Relaxed point defects in ZnGaON (Pca21)

Each is one defect in a periodic cell, named by the atoms that it adds and removes. Nearby atoms may have rearranged, and its site needn't be the most stable one. Unless it was free, the lattice is the bulk crystal's, which may come from another functional.

One interstitial N atom (Ga16N17O16Zn16, charge +3), loosely relaxed in r2SCAN+rVV10:
65
Lattice="-5.5465 -6.3925 5.193 5.5465 -6.3925 5.193 -5.5465 6.3925 5.193" pbc="T T T"
Zn -0.492 -0.883 2.635
N -0.486 -3.934 4.53
N -3.215 -2.4 4.53
O -3.085 -5.58 4.626
O 2.323 -5.577 4.632
O -0.398 -0.818 4.625
O -3.213 0.818 4.64
Ga -2.36 2.445 5.135
Zn 0.366 -5.543 5.23
Ga -2.258 -3.945 5.222
Ga 0.438 -2.408 5.216
Zn -2.241 -0.79 5.244
Zn -5.126 0.93 5.226
Ga -5.087 3.908 5.209
Ga 2.822 -3.963 5.367
Ga -4.766 -1.976 5.427
Zn -4.698 -6.06 5.53
N -2.274 -3.954 7.122
N 0.502 -2.428 7.12
N -2.344 2.423 7.069
N -5.056 3.972 7.12
O -2.366 -7.242 7.238
O 3.167 -7.224 7.238
O 0.406 -5.547 7.232
N 3.269 -3.955 7.167
N -5.033 -2.394 7.209
O -2.358 -0.842 7.243
O -5.146 0.85 7.226
O -5.11 -5.559 7.345
Ga -3.275 -8.835 7.788
Ga 2.295 -8.833 7.798
Zn -0.451 -7.23 7.808
Zn 2.302 -5.567 7.839
Ga -6.025 -3.939 7.829
Ga -0.482 -3.938 7.797
Zn -6.028 -0.795 7.85
Zn -0.435 -0.848 7.82
Zn -3.236 0.836 7.801
Ga -6.033 2.459 7.813
Zn -3.13 -5.53 7.882
Ga -3.198 -2.457 7.861
N -0.782 -10.477 9.497
N -3.288 -8.807 9.712
N -0.522 -3.943 9.704
N -8.85 -2.41 9.723
N -3.235 -2.43 9.749
O -0.407 -7.215 9.835
N -6.052 -3.936 9.77
O -5.938 -0.839 9.832
O -0.394 -0.82 9.843
O -3.139 -5.558 9.861
N 0.177 -10.502 10.128
Zn -5.041 -5.556 10.315
Zn -2.326 -7.256 10.442
Ga -2.276 -3.944 10.438
Ga -5.012 -2.397 10.361
Zn -7.798 -0.918 10.421
Zn -2.309 -0.846 10.432
N -2.277 -3.946 12.344
N -5.041 -2.407 12.312
O -2.362 -7.232 12.432
O -5.123 -5.562 12.4
Ga -6.049 -3.963 12.435
Ga -3.277 -8.794 13.02
Zn -3.204 -5.533 12.992

One interstitial N atom (Ga16N17O16Zn16, charge -1), loosely relaxed in r2SCAN+rVV10:
65
Lattice="-5.5465 -6.3925 5.193 5.5465 -6.3925 5.193 -5.5465 6.3925 5.193" pbc="T T T"
Zn -0.512 -0.902 2.715
N -0.493 -3.959 4.537
N -3.293 -2.459 4.535
O 2.346 -5.544 4.65
O -3.206 0.862 4.632
O -0.48 -0.887 4.781
Zn 0.423 -5.546 5.226
Ga -2.295 -3.978 5.195
Ga 3.237 -3.934 5.215
Ga -5.074 -2.464 5.22
Ga 0.48 -2.465 5.234
Zn -2.403 -0.852 5.221
Zn -5.121 0.88 5.228
Ga -2.336 2.484 5.217
Ga -5.094 4.023 5.225
O -4.459 -5.978 6.45
N -2.243 -3.943 7.12
N 3.257 -3.927 7.127
N -5.066 -2.444 7.127
N 0.52 -2.44 7.136
N -2.335 2.442 7.125
N -5.076 3.956 7.141
O 3.134 -7.247 7.229
O 0.424 -5.533 7.244
O -2.431 -0.838 7.229
O -5.158 0.829 7.244
O -2.26 -7.267 7.299
N -5.139 -5.619 7.711
Zn -0.491 -0.859 7.682
Ga 2.275 -8.857 7.814
Ga -3.282 -8.804 7.806
Zn -0.376 -7.243 7.831
Zn 2.354 -5.527 7.804
Ga -6.04 -3.966 7.827
Ga -0.468 -3.925 7.82
Ga -3.279 -2.47 7.799
Zn -6.001 -0.867 7.84
Zn -3.244 0.858 7.825
Ga -6.03 2.444 7.819
Zn -3.106 -5.528 7.915
O -8.61 0.864 9.59
N -0.555 -10.294 9.658
N -3.296 -8.823 9.721
N -0.487 -3.925 9.729
N -8.846 -2.381 9.748
N -3.302 -2.435 9.711
O -0.499 -0.87 9.69
O -0.379 -7.227 9.845
N -6.104 -3.913 9.762
O -5.984 -0.832 9.85
Zn 0.452 -11.909 9.956
O -3.119 -5.545 9.968
Zn -5.112 -5.542 10.272
Zn -2.302 -7.278 10.388
Ga -2.267 -3.896 10.408
Ga -5.085 -2.434 10.402
Zn -2.349 -0.853 10.403
Zn -7.954 -0.771 10.476
N -2.248 -3.908 12.305
N -5.038 -2.439 12.31
O -2.341 -7.26 12.395
O -5.167 -5.528 12.391
Zn -3.195 -5.537 12.809
Ga -6.081 -3.912 12.932
Ga -3.257 -8.817 13.026

One interstitial N atom (Ga16N17O16Zn16, charge -3), loosely relaxed in r2SCAN+rVV10:
65
Lattice="-5.5465 -6.3925 5.193 5.5465 -6.3925 5.193 -5.5465 6.3925 5.193" pbc="T T T"
Zn -0.364 -0.865 2.646
N -0.519 -3.869 4.371
O -3.309 -5.543 4.505
N -3.245 -2.509 4.54
O 2.329 -5.563 4.636
N 2.205 -2.56 4.616
O -0.384 -0.85 4.659
O -2.993 0.845 4.805
Zn 0.361 -5.595 5.029
Zn -5.058 0.846 4.954
Zn -5.12 -5.539 5.21
Ga -5.04 -2.478 5.18
Ga 0.441 -2.509 5.24
Zn -2.321 -0.939 5.242
Ga -2.252 2.521 5.248
Ga -5.046 3.955 5.157
Ga -2.195 -4.145 5.299
Ga 3.245 -3.981 5.257
N -1.099 -5.76 6.269
N -5.057 -2.435 7.08
O -5.156 0.887 7.111
N -5.062 3.955 7.064
O -5.147 -5.538 7.23
N 3.324 -3.942 7.165
N -2.379 -3.76 7.195
N 0.456 -2.544 7.153
N -2.289 2.47 7.154
O 3.256 -7.272 7.257
O -2.375 -0.772 7.262
Zn -6.08 -0.823 7.507
Zn -0.492 -7.121 7.602
Zn -3.142 -5.482 7.737
Ga -0.538 -4.185 7.726
Ga -6.09 2.469 7.694
Ga 2.267 -8.844 7.831
O -2.541 -7.298 7.801
Ga -5.983 -3.907 7.827
Ga -3.326 -2.327 7.849
Zn -0.462 -0.927 7.798
Zn -3.28 0.889 7.763
Ga -3.354 -8.917 7.897
Zn 2.576 -5.552 7.948
O 0.723 -5.601 8.082
O -5.885 -0.984 9.455
N -0.535 -10.365 9.724
N -6.022 -3.947 9.739
N -0.548 -3.891 9.717
N -8.761 -2.337 9.742
O -3.227 -5.485 9.839
N -3.286 -2.37 9.754
O -0.43 -0.828 9.814
O -0.433 -7.297 9.932
Zn -2.382 -7.263 10.151
Zn -5.115 -5.537 10.413
Ga -2.309 -3.901 10.365
Ga -5.07 -2.404 10.379
Zn -2.325 -0.829 10.441
Zn -7.712 -0.709 10.414
O -2.482 -7.239 12.292
N -2.341 -3.949 12.271
N -5.073 -2.418 12.313
O -5.219 -5.568 12.422
Zn -3.265 -5.542 12.924
Ga -3.277 -8.839 12.989
Ga -6.056 -3.923 13.01

One interstitial N atom (Ga16N17O16Zn16, charge +2, atomic moments summing to 0.8 μB), loosely relaxed in r2SCAN+rVV10:
65
Lattice="-5.5465 -6.3925 5.193 5.5465 -6.3925 5.193 -5.5465 6.3925 5.193" pbc="T T T"
Zn -0.484 -0.883 2.653
N -0.483 -3.938 4.533
N -3.184 -2.379 4.529
O -3.078 -5.583 4.63
O 2.297 -5.59 4.622
O -0.389 -0.818 4.643
O -3.206 0.828 4.625
Ga -2.332 2.447 5.139
Zn 0.378 -5.544 5.236
Ga -2.258 -3.939 5.217
Ga 0.455 -2.417 5.22
Zn -2.245 -0.781 5.245
Zn -5.115 0.904 5.214
Ga -5.076 3.916 5.207
Ga 2.944 -3.971 5.285
Ga -4.787 -2.08 5.398
Zn -4.751 -5.958 5.496
N -2.276 -3.95 7.124
N 3.278 -3.954 7.129
N 0.5 -2.429 7.127
N -2.354 2.428 7.053
N -5.063 3.972 7.118
O -2.36 -7.24 7.24
O 3.174 -7.224 7.233
O 0.406 -5.548 7.244
N -5.025 -2.38 7.212
O -5.156 0.851 7.219
O -2.35 -0.837 7.251
O -5.098 -5.574 7.358
Ga -3.28 -8.832 7.785
Ga 2.291 -8.829 7.801
Zn -0.443 -7.239 7.808
Zn 2.319 -5.55 7.818
Ga -6.017 -3.939 7.799
Ga -0.484 -3.938 7.802
Zn -0.426 -0.842 7.819
Zn -3.247 0.841 7.79
Ga -6.034 2.459 7.814
Zn -3.133 -5.533 7.885
Ga -3.204 -2.446 7.866
Zn -6.022 -0.8 7.857
N -0.851 -10.45 9.467
N -3.298 -8.802 9.705
N -6.05 -3.94 9.728
N -0.515 -3.948 9.711
N -8.843 -2.42 9.709
O -0.398 -7.242 9.84
N -3.243 -2.436 9.757
O -5.943 -0.845 9.845
O -0.392 -0.818 9.845
O -3.14 -5.555 9.868
N 0.149 -10.489 10.145
Zn -5.057 -5.532 10.34
Zn -2.326 -7.26 10.434
Ga -2.273 -3.943 10.442
Ga -5.033 -2.427 10.378
Zn -7.814 -0.919 10.42
Zn -2.317 -0.843 10.424
N -2.278 -3.947 12.349
N -5.044 -2.424 12.317
O -2.361 -7.231 12.429
O -5.131 -5.55 12.401
Ga -6.079 -3.955 12.643
Ga -3.266 -8.814 13.001
Zn -3.213 -5.535 12.996

One interstitial N atom (Ga16N17O16Zn16, charge -2, atomic moments summing to 0.8 μB), loosely relaxed in r2SCAN+rVV10:
65
Lattice="-5.5465 -6.3925 5.193 5.5465 -6.3925 5.193 -5.5465 6.3925 5.193" pbc="T T T"
Zn -0.412 -0.857 2.649
N -0.484 -3.857 4.386
O -3.333 -5.565 4.526
O 2.366 -5.557 4.626
N -3.23 -2.534 4.554
O -0.395 -0.83 4.659
O -3.041 0.827 4.755
Zn 0.434 -5.552 4.98
Zn -5.076 0.849 4.968
Zn -5.143 -5.522 5.22
Ga 3.251 -3.957 5.243
Ga -5.031 -2.476 5.179
Ga 0.455 -2.463 5.234
Zn -2.326 -0.939 5.226
Ga -2.271 2.485 5.247
Ga -5.049 3.991 5.212
Ga -2.177 -4.181 5.268
N -1.096 -5.864 6.081
N -5.026 -2.463 7.087
O -5.146 0.877 7.12
N -5.076 3.967 7.105
O -5.166 -5.535 7.243
N -2.293 -3.897 7.197
N 3.299 -3.938 7.153
N 0.48 -2.457 7.152
N -2.297 2.45 7.155
O 3.211 -7.259 7.251
O -2.366 -0.832 7.25
O -2.563 -7.31 7.532
Zn -0.508 -7.11 7.572
Zn -6.02 -0.84 7.563
Zn -3.257 0.847 7.747
Ga -6.079 2.462 7.703
Ga 2.266 -8.85 7.842
Zn -3.213 -5.524 7.803
Ga -6.012 -3.912 7.827
Ga -3.278 -2.414 7.825
Zn -0.453 -0.856 7.814
Ga -3.35 -8.914 7.893
Zn 2.491 -5.543 7.9
Ga -0.484 -3.986 7.861
O 0.605 -5.516 8.007
O -5.845 -0.941 9.509
N -0.534 -10.347 9.72
N -6.037 -3.94 9.739
N -8.79 -2.384 9.74
N -3.277 -2.413 9.732
N -3.314 -8.891 9.797
O -3.205 -5.522 9.848
N -0.538 -3.861 9.794
O -0.437 -0.818 9.826
O -0.424 -7.293 9.881
Zn -2.341 -7.258 10.274
Zn -5.115 -5.526 10.411
Ga -2.311 -3.918 10.404
Ga -5.059 -2.415 10.38
Zn -2.337 -0.855 10.428
Zn -7.838 -0.795 10.461
O -2.424 -7.234 12.343
N -2.339 -3.96 12.3
N -5.07 -2.399 12.312
O -5.203 -5.533 12.413
Ga -3.261 -8.824 13.001
Zn -3.263 -5.55 12.953
Ga -6.059 -3.903 13.007

One interstitial Zn atom (Ga16N16O16Zn17, charge +2), relaxed in r2SCAN+rVV10:
65
Lattice="-5.5465 -6.3925 5.193 5.5465 -6.3925 5.193 -5.5465 6.3925 5.193" pbc="T T T"
Zn -0.458 -0.857 2.6
O 2.504 -5.564 4.548
N -0.507 -3.969 4.539
N -3.315 -2.345 4.486
N -3.356 3.822 4.461
O -0.409 -0.841 4.613
O -3.21 0.832 4.601
O -3.123 -5.539 4.673
Zn 0.675 -5.483 4.958
Ga -2.337 -3.785 5.115
Zn -5.1 -5.534 5.211
Ga 3.31 -3.929 5.171
Ga -5.071 -2.435 5.233
Ga 0.493 -2.428 5.188
Zn -2.313 -0.814 5.192
Zn -5.104 0.871 5.228
Ga -2.293 2.409 5.191
Ga -5.095 3.932 5.228
Zn -1.377 -5.742 6.24
N -2.253 -4.029 7.085
N 3.265 -3.979 7.078
N -5.043 -2.449 7.138
N 0.49 -2.415 7.094
N -2.255 2.444 7.099
N -5.037 3.96 7.132
O -2.342 -7.194 7.207
O 3.183 -7.231 7.188
O 0.355 -5.551 7.213
O -5.17 -5.548 7.219
O -2.343 -0.896 7.205
O -5.116 0.846 7.26
Zn -3.157 0.826 7.712
Ga -3.245 -8.847 7.783
Ga 2.29 -8.816 7.763
Zn 2.343 -5.556 7.778
Ga -6.059 -3.946 7.797
Ga -3.262 -2.463 7.804
Zn -5.98 -0.85 7.773
Zn -0.43 -0.836 7.812
Ga -6.028 2.454 7.79
Zn -3.36 -5.523 7.932
Ga -0.456 -3.854 7.87
Zn -0.362 -7.355 7.975
N -0.454 -10.333 9.704
N -3.264 -8.833 9.699
N -0.54 -3.96 9.748
N -6.06 -3.939 9.707
N -3.289 -2.442 9.711
O -0.372 -0.841 9.821
O -0.438 -7.219 9.905
O -3.213 -5.555 9.88
O -6.004 -0.765 9.872
Zn -8.016 -1.005 10.12
Zn -2.366 -7.251 10.438
Zn -5.147 -5.532 10.415
Ga -2.321 -3.946 10.426
Ga -5.083 -2.432 10.39
Zn -2.285 -0.887 10.375
N -2.273 -3.952 12.338
N -5.04 -2.44 12.295
O -5.131 -5.549 12.424
O -2.369 -7.25 12.471
Ga -3.276 -8.888 12.936
Zn -3.225 -5.535 12.976
Ga -6.018 -3.948 12.984

One interstitial Zn atom (Ga16N16O16Zn17, charge +1, atomic moments summing to 0.7 μB), loosely relaxed in r2SCAN+rVV10:
65
Lattice="-5.5465 -6.3925 5.193 5.5465 -6.3925 5.193 -5.5465 6.3925 5.193" pbc="T T T"
Zn -0.456 -0.858 2.603
N -0.504 -3.954 4.526
N -3.305 -2.356 4.487
N -3.346 3.843 4.463
O 2.492 -5.561 4.55
O -3.173 -5.526 4.632
O -0.41 -0.839 4.614
O -3.195 0.838 4.61
Zn 0.651 -5.498 4.973
Ga -2.335 -3.817 5.114
Zn -5.111 -5.533 5.208
Ga 3.299 -3.931 5.18
Ga -5.063 -2.447 5.228
Ga 0.486 -2.428 5.193
Zn -2.314 -0.819 5.196
Zn -5.097 0.873 5.212
Ga -2.291 2.423 5.195
Ga -5.089 3.94 5.228
Zn -1.365 -5.765 6.281
N -2.253 -4.021 7.088
N 3.269 -3.971 7.085
N -5.036 -2.458 7.128
N 0.49 -2.408 7.1
N -2.26 2.446 7.102
N -5.039 3.96 7.129
O 3.185 -7.234 7.192
O -5.178 -5.546 7.219
O 0.387 -5.541 7.248
O -2.347 -0.892 7.207
O -5.116 0.852 7.239
O -2.356 -7.21 7.266
Zn -3.165 0.827 7.717
Ga -3.254 -8.852 7.797
Ga 2.291 -8.822 7.766
Zn 2.352 -5.553 7.786
Ga -6.057 -3.942 7.801
Ga -3.261 -2.465 7.805
Zn -5.976 -0.851 7.752
Zn -0.437 -0.831 7.813
Ga -6.03 2.453 7.785
Zn -3.359 -5.534 7.922
Ga -0.452 -3.853 7.871
Zn -0.362 -7.355 7.971
N -0.471 -10.331 9.703
N -3.273 -8.839 9.71
N -0.533 -3.952 9.748
N -6.058 -3.941 9.709
N -3.284 -2.446 9.71
O -5.97 -0.8 9.817
O -0.385 -0.842 9.823
O -0.425 -7.226 9.909
O -3.212 -5.548 9.878
Zn -7.992 -0.977 10.133
Zn -2.36 -7.248 10.417
Zn -5.145 -5.532 10.413
Ga -2.314 -3.944 10.423
Ga -5.077 -2.433 10.387
Zn -2.298 -0.883 10.378
N -2.274 -3.953 12.33
N -5.038 -2.447 12.295
O -2.369 -7.248 12.447
O -5.143 -5.547 12.417
Ga -3.272 -8.875 12.939
Zn -3.232 -5.538 12.967
Ga -6.024 -3.948 12.986

One interstitial Ga atom (Ga17N16O16Zn16, charge +3), loosely relaxed in r2SCAN+rVV10:
65
Lattice="-5.5465 -6.3925 5.193 5.5465 -6.3925 5.193 -5.5465 6.3925 5.193" pbc="T T T"
Zn -0.418 -0.863 2.6
N -0.378 -3.963 4.489
N -3.241 -2.39 4.544
O -0.363 -0.845 4.648
O -3.191 0.888 4.646
O 2.431 -5.528 4.652
O -3.261 -5.432 4.756
Ga -2.093 -3.817 5.118
Ga -5.06 -2.221 5.111
Zn 0.505 -5.569 5.191
Ga 0.579 -2.447 5.183
Zn -2.297 -0.774 5.172
Zn -5.093 0.914 5.216
Ga -5.075 3.916 5.201
Ga 3.314 -3.948 5.264
Ga -2.332 2.483 5.276
Ga -4.329 -4.371 6.149
N -2.418 -3.984 7.069
N -5.012 -2.59 7.062
N 0.484 -2.501 7.086
N -5.018 3.96 7.113
N 0.534 -8.791 7.172
O -2.355 -7.223 7.227
O 0.388 -5.545 7.196
N 3.246 -3.952 7.167
O -2.43 -0.825 7.194
O -5.124 0.796 7.22
N -2.261 2.449 7.187
O 3.212 -7.199 7.262
O -5.083 -5.486 7.428
Zn -0.551 -0.99 7.636
Ga -3.244 -8.822 7.823
Ga 2.329 -8.799 7.813
Zn -0.447 -7.211 7.768
Zn 2.29 -5.536 7.821
Ga -0.511 -3.983 7.787
Zn -5.968 -0.888 7.807
Zn -3.217 0.875 7.841
Ga -5.971 2.436 7.773
Ga -3.25 -2.383 7.873
Ga -6.171 -3.933 7.993
Zn -3.076 -5.649 8.073
N -3.179 -8.826 9.735
N -0.543 -3.962 9.692
N -8.837 -2.402 9.742
O -0.532 -1.001 9.717
N -0.359 -10.347 9.826
O -0.453 -7.136 9.8
N -3.303 -2.426 9.754
O -5.965 -0.841 9.808
N -6.072 -3.937 9.857
O -3.194 -5.535 9.996
Ga -2.286 -3.899 10.446
Zn -7.886 -0.826 10.414
Zn -2.333 -7.247 10.483
Zn -5.131 -5.54 10.459
Ga -5.072 -2.417 10.452
Zn -2.373 -0.844 10.457
N -2.234 -3.915 12.357
O -2.349 -7.258 12.488
O -5.134 -5.574 12.586
Zn -3.114 -5.529 12.914
Ga -3.3 -8.851 13.031
Ga -6.027 -3.864 12.989
Zn -5.221 -5.78 14.698

One interstitial Ga atom (Ga17N16O16Zn16, charge +1), loosely relaxed in r2SCAN+rVV10:
65
Lattice="-5.5465 -6.3925 5.193 5.5465 -6.3925 5.193 -5.5465 6.3925 5.193" pbc="T T T"
Zn -0.467 -0.847 2.583
N -0.499 -3.943 4.506
N -3.263 -2.381 4.495
O 2.411 -5.554 4.584
O -0.418 -0.835 4.595
O -3.153 0.892 4.615
Zn 0.507 -5.554 5.012
Ga -2.318 -3.917 5.08
Zn -5.118 -5.517 5.171
Ga 3.265 -3.953 5.198
Ga -5.016 -2.506 5.224
Ga 0.45 -2.437 5.203
Zn -2.327 -0.81 5.187
Zn -5.044 0.928 5.221
Ga -2.281 2.52 5.193
Ga -5.019 3.999 5.206
Ga -1.627 -6.073 6.501
N -2.266 -4.084 7.087
N 3.254 -3.969 7.102
N -4.996 -2.521 7.102
N 0.462 -2.402 7.106
N -2.266 2.513 7.106
N -4.988 4.014 7.116
O 3.172 -7.206 7.196
O 0.33 -5.578 7.235
O -5.178 -5.537 7.203
O -2.359 -0.863 7.2
O -5.071 0.905 7.215
Zn -5.892 -0.849 7.568
Ga 2.33 -8.826 7.774
Zn 2.329 -5.536 7.798
Ga -6.072 -3.933 7.8
Ga -0.461 -3.875 7.837
Ga -3.235 -2.463 7.786
Zn -0.45 -0.827 7.824
Zn -3.149 0.876 7.757
Ga -5.975 2.493 7.785
Ga -3.239 -8.805 7.877
O -2.285 -7.112 7.982
Zn -0.208 -7.381 8.104
Zn -3.471 -5.418 8.101
N -8.824 -2.421 9.635
O -5.757 -0.877 9.551
O -8.857 0.975 9.59
N -0.514 -10.316 9.689
N -6.048 -3.929 9.705
N -0.464 -3.917 9.722
N -3.224 -2.451 9.687
N -3.313 -8.874 9.786
Zn -7.814 -0.79 9.782
O -0.407 -0.825 9.826
O -0.328 -7.218 10.026
O -3.235 -5.483 10.028
Zn -2.337 -7.246 10.323
Ga -5.025 -2.433 10.341
Zn -5.206 -5.531 10.424
Ga -2.233 -3.897 10.422
Zn -2.321 -0.853 10.374
N -2.202 -3.898 12.308
N -5.004 -2.434 12.274
O -2.343 -7.229 12.432
O -5.195 -5.537 12.401
Zn -3.246 -5.479 12.787
Ga -3.283 -8.851 12.91
Ga -6.028 -3.918 12.974

One interstitial Ga atom (Ga17N16O16Zn16, charge +2, atomic moments summing to 0.8 μB), loosely relaxed in r2SCAN+rVV10:
65
Lattice="-5.5465 -6.3925 5.193 5.5465 -6.3925 5.193 -5.5465 6.3925 5.193" pbc="T T T"
Zn -0.469 -0.847 2.591
O -3.223 -5.463 4.543
N -0.489 -3.928 4.51
N -3.287 -2.353 4.49
O 2.446 -5.552 4.569
O -0.415 -0.824 4.603
O -3.174 0.879 4.599
Zn 0.58 -5.498 4.994
Ga -2.306 -3.831 5.078
Zn -5.117 -5.52 5.191
Ga 3.286 -3.938 5.182
Ga -5.037 -2.478 5.234
Ga 0.481 -2.411 5.188
Zn -2.32 -0.799 5.188
Zn -5.056 0.92 5.225
Ga -2.287 2.488 5.195
Ga -5.039 3.992 5.215
Ga -1.559 -5.934 6.419
N -2.252 -4.099 7.074
N 3.25 -3.98 7.088
N -5.012 -2.5 7.12
N 0.472 -2.404 7.095
N -2.26 2.487 7.104
N -5.005 4.004 7.121
O 3.171 -7.212 7.187
O 0.28 -5.578 7.204
O -5.183 -5.536 7.21
O -2.352 -0.889 7.2
O -5.076 0.891 7.23
Zn -5.888 -0.839 7.627
O -2.294 -7.116 7.694
Zn -3.138 0.854 7.741
Ga -3.238 -8.815 7.829
Ga 2.315 -8.814 7.767
Zn 2.332 -5.551 7.787
Ga -6.077 -3.94 7.803
Ga -3.247 -2.468 7.794
Zn -0.443 -0.829 7.82
Ga -5.984 2.487 7.78
Ga -0.459 -3.851 7.857
Zn -0.257 -7.394 8.089
Zn -3.467 -5.454 8.078
N -8.842 -2.457 9.649
N -0.486 -10.319 9.695
N -3.277 -8.836 9.746
N -6.053 -3.93 9.708
N -0.482 -3.921 9.735
N -3.238 -2.455 9.693
Zn -7.842 -0.847 9.713
O -5.833 -0.835 9.682
O -0.393 -0.822 9.82
O -0.375 -7.209 10.003
O -3.217 -5.516 9.996
Zn -2.34 -7.244 10.396
Zn -5.188 -5.524 10.435
Ga -2.254 -3.914 10.432
Ga -5.032 -2.445 10.363
Zn -2.305 -0.863 10.369
N -2.225 -3.913 12.328
N -5.018 -2.436 12.282
O -5.163 -5.541 12.422
O -2.343 -7.234 12.504
Ga -3.29 -8.885 12.918
Zn -3.244 -5.481 12.856
Ga -6.025 -3.929 12.979

O in place of one Zn atom (Ga16N16O17Zn15, charge +2), loosely relaxed in r2SCAN+rVV10:
64
Lattice="-5.5465 -6.3925 5.193 5.5465 -6.3925 5.193 -5.5465 6.3925 5.193" pbc="T T T"
Zn -0.431 -0.854 2.543
O -3.056 -5.544 4.545
N -0.484 -3.95 4.506
N -3.257 -2.454 4.504
O 2.335 -5.574 4.623
O -0.405 -0.863 4.593
O -3.198 0.818 4.645
O -5.297 -5.269 5.113
Zn 0.366 -5.562 5.213
Ga -2.27 -3.98 5.199
Ga 0.465 -2.442 5.187
Zn -2.276 -0.845 5.194
Zn -5.121 0.887 5.209
Ga -2.34 2.44 5.185
Ga -5.093 3.962 5.191
Ga 2.963 -3.985 5.32
Ga -4.876 -2.169 5.337
N -2.266 -3.966 7.106
N 0.51 -2.451 7.096
N -2.289 2.401 7.145
N -5.04 3.941 7.107
O -2.363 -7.258 7.226
O 3.173 -7.247 7.225
O 0.42 -5.563 7.223
N 3.269 -3.974 7.15
N -5.059 -2.433 7.159
O -2.38 -0.871 7.198
O -5.145 0.821 7.217
O -5.149 -5.532 7.409
Ga 2.314 -8.859 7.775
Ga -3.265 -8.84 7.785
Zn -0.465 -7.238 7.779
Zn -3.223 -5.55 7.753
Zn 2.319 -5.584 7.835
Ga -6.033 -3.956 7.846
Ga -0.482 -3.953 7.792
Ga -3.227 -2.48 7.824
Zn -0.452 -0.88 7.795
Zn -6.028 -0.833 7.844
Zn -3.241 0.801 7.785
Ga -6.032 2.44 7.786
N -3.242 -8.838 9.706
N -0.51 -3.959 9.7
N -8.843 -2.442 9.72
N -3.291 -2.448 9.724
O -0.508 -0.918 9.75
O -0.411 -7.256 9.813
O -3.164 -5.567 9.8
N -6.074 -3.95 9.772
O -5.985 -0.859 9.84
N -0.317 -10.717 9.889
Zn -5.073 -5.571 10.295
Zn -2.338 -7.238 10.412
Ga -2.289 -3.964 10.385
Ga -5.069 -2.427 10.376
Zn -2.33 -0.875 10.408
Zn -7.943 -0.835 10.402
N -2.269 -3.966 12.295
N -5.041 -2.439 12.337
O -2.365 -7.253 12.408
O -5.124 -5.595 12.372
Ga -6.008 -3.998 12.633
Ga -3.278 -8.811 13.011
Zn -3.203 -5.549 12.992

O in place of one Zn atom (Ga16N16O17Zn15, charge -2), loosely relaxed in r2SCAN+rVV10:
64
Lattice="-5.5465 -6.3925 5.193 5.5465 -6.3925 5.193 -5.5465 6.3925 5.193" pbc="T T T"
Zn -0.453 -0.91 2.567
N -0.489 -3.94 4.523
N -3.282 -2.453 4.501
O 2.328 -5.559 4.607
O -3.182 0.835 4.639
O -0.473 -0.899 4.661
Zn 0.408 -5.539 5.202
Ga -2.325 -3.996 5.17
Ga 3.159 -3.94 5.195
Ga -5.038 -2.417 5.221
Ga 0.467 -2.438 5.209
Zn -2.348 -0.878 5.214
Zn -5.102 0.864 5.21
Ga -2.259 2.453 5.186
Ga -5.083 3.98 5.165
O -5.438 -4.662 5.562
N -2.26 -3.953 7.097
N 3.251 -3.975 7.091
N 0.524 -2.451 7.115
N -5.036 -2.377 7.124
N -2.252 2.418 7.122
N -5.038 3.916 7.09
O -2.323 -7.272 7.203
O 3.168 -7.247 7.213
O 0.417 -5.562 7.225
O -2.36 -0.853 7.22
O -5.141 0.83 7.229
Ga -5.953 -4.06 7.549
Ga -3.256 -8.851 7.769
Ga 2.289 -8.863 7.782
Zn -0.415 -7.278 7.781
Zn -3.15 -5.561 7.761
Zn 2.346 -5.549 7.812
Ga -0.476 -3.941 7.791
Ga -3.26 -2.456 7.802
Zn -0.4 -0.837 7.811
Zn -3.213 0.834 7.781
Ga -6.033 2.436 7.806
O -5.043 -5.676 7.863
Zn -6.007 -0.862 7.852
N -6.087 -3.893 9.62
N -0.601 -10.235 9.731
N -3.305 -8.804 9.683
N -0.484 -3.972 9.699
N -8.829 -2.457 9.716
N -3.275 -2.45 9.715
O -0.484 -0.948 9.742
O -8.48 0.809 9.668
O -0.391 -7.208 9.795
O -3.099 -5.556 9.849
O -5.934 -0.85 9.853
Zn -5.108 -5.534 10.117
Zn -2.309 -7.26 10.383
Ga -2.264 -3.942 10.386
Ga -5.071 -2.485 10.368
Zn -7.914 -0.851 10.365
Zn -2.293 -0.845 10.365
O -5.124 -5.568 12.305
N -2.257 -3.953 12.294
N -5.042 -2.48 12.301
O -2.348 -7.271 12.389
Ga -3.238 -8.861 12.999
Zn -3.234 -5.557 12.955
Ga -5.989 -4.027 12.981
